Relaxed structures from a DFT study of gaseous Rh(NH3); name: amminerhodium

They can include metastable forms and fragments. An ion may have rearranged or come apart. Learned potentials proposed many of the starting structures.

The neutral form of Rh(NH3) (3 H, 1 N and 1 Rh atoms, doublet), relaxed in ωB97X-D3(BJ):
5
pbc="F F F"
Rh -0.766 0.491 -1.666
N 0.084 -0.053 0.183
H 0.167 -1.062 0.249
H 1.009 0.351 0.283
H -0.493 0.272 0.951

The cation of Rh(NH3) (3 H, 1 N and 1 Rh atoms, charge +1, triplet), relaxed in ωB97X-D3(BJ):
5
pbc="F F F"
Rh -0.774 0.521 -1.721
N 0.079 -0.053 0.176
H 0.179 -1.062 0.264
H 1.006 0.343 0.317
H -0.49 0.252 0.963

The anion of Rh(NH3) (3 H, 1 N and 1 Rh atoms, charge -1, triplet), relaxed in ωB97X-D3(BJ):
5
pbc="F F F"
Rh -0.809 0.49 -1.766
N 0.099 -0.058 0.216
H 0.192 -1.068 0.273
H 1.017 0.369 0.307
H -0.499 0.267 0.97
